Relaxed point defects in ReV4 (I4/m)

Each is one defect in a periodic cell, named by the atoms that it adds and removes. Nearby atoms may have rearranged, and its site needn't be the most stable one. Unless it was free, the lattice is the bulk crystal's, which may come from another functional.

One V vacancy (Re12V47), relaxed in r2SCAN:
59
Lattice="-6.7229 6.7229 0 6.7229 0 8.9227 13.4458 13.4458 17.8453" pbc="T T T"
V -0.61 2.039 1.432
V 1.367 2.707 2.998
V -1.334 4.014 2.95
V 0.655 4.713 4.454
V -2.006 6.066 4.462
V 2.703 5.372 5.944
V 4.014 1.348 5.95
Re 0.003 6.736 5.962
Re 3.355 3.359 7.433
V 4.708 6.07 7.428
V 1.988 7.442 7.482
V -0.61 8.762 7.49
V 5.317 4.055 8.923
V 2.686 5.401 8.923
V 4.044 8.089 8.923
Re 0.004 13.425 8.923
V 7.395 4.644 10.369
V 4.708 6.07 10.418
V 1.988 7.442 10.363
V 6.058 8.737 10.413
Re 3.336 10.074 10.387
Re 6.723 6.722 11.9
V 4.014 8.075 11.885
V 8.075 9.426 11.896
V 5.373 10.743 11.9
V 2.699 12.089 11.889
V 8.737 7.376 13.399
V 6.06 8.728 13.393
Re 3.366 10.085 13.383
V 7.378 11.436 13.391
V 4.716 12.789 13.384
V 8.09 9.429 14.848
V 10.737 8.075 14.883
V 5.389 10.737 14.895
V 9.422 12.089 14.879
Re 6.723 13.445 14.868
V 11.423 12.791 16.35
Re 10.059 10.074 16.381
V 7.395 11.367 16.399
V 8.724 14.092 16.355
V 6.058 15.46 16.355
V 12.079 10.742 17.845
V 9.444 12.096 17.845
Re 13.43 13.431 17.845
V 10.755 14.805 17.845
V 8.064 16.147 17.845
V 14.107 11.445 19.339
V 11.423 12.791 19.341
V 8.724 14.092 19.336
Re 10.078 16.805 19.335
Re 13.449 13.458 20.806
V 10.737 14.794 20.818
V 9.426 18.818 20.824
V 15.46 14.099 22.292
V 12.783 15.451 22.298
Re 10.089 16.808 22.308
V 14.797 16.149 23.795
V 12.096 17.466 23.791
V 14.107 18.168 25.274

One Re vacancy (Re11V48), relaxed in r2SCAN:
59
Lattice="-6.7229 6.7229 0 6.7229 0 8.9227 13.4458 13.4458 17.8453" pbc="T T T"
V -0.634 1.941 1.42
V 1.341 2.694 2.955
V -1.349 4.023 2.984
Re 3.361 3.361 4.461
V 0.659 4.704 4.485
V -2.019 6.064 4.485
V 4.029 1.341 5.967
V 2.694 5.382 5.967
Re 0 6.723 5.964
Re 3.361 3.361 7.428
V 4.709 6.067 7.427
V 1.941 7.357 7.503
V -0.634 8.664 7.503
V 5.38 3.999 8.923
V 2.745 5.353 8.923
Re 6.723 6.723 8.923
V 3.999 8.066 8.923
V 1.37 9.468 8.923
V 1.941 7.357 10.343
V 7.379 4.709 10.419
V 4.709 6.067 10.419
V 6.067 8.737 10.419
Re 3.361 10.084 10.417
Re 6.723 6.723 11.912
V 4.023 8.072 11.907
V 8.072 9.423 11.907
V 5.382 10.752 11.878
V 2.7 12.097 11.907
V 8.741 7.382 13.408
V 6.064 8.741 13.408
Re 10.084 10.084 13.384
V 7.382 11.427 13.36
V 4.704 12.787 13.36
V 10.746 8.072 14.861
V 8.064 9.417 14.89
V 5.374 10.746 14.861
V 9.423 12.097 14.861
Re 6.723 13.446 14.856
V 7.379 11.432 16.349
V 8.737 14.102 16.349
V 6.067 15.46 16.349
Re 10.084 10.084 16.351
V 11.504 12.811 16.425
V 12.076 10.7 17.845
V 9.446 12.103 17.845
V 10.7 14.816 17.845
V 8.066 16.169 17.845
V 14.08 11.504 19.265
V 11.504 12.811 19.265
V 8.737 14.102 19.341
Re 10.084 16.807 19.34
Re 13.446 13.446 20.804
V 10.752 14.787 20.801
V 9.417 18.828 20.801
V 15.464 14.105 22.283
V 12.787 15.464 22.283
V 14.795 16.145 23.784
V 12.105 17.475 23.812
V 14.08 18.227 25.348
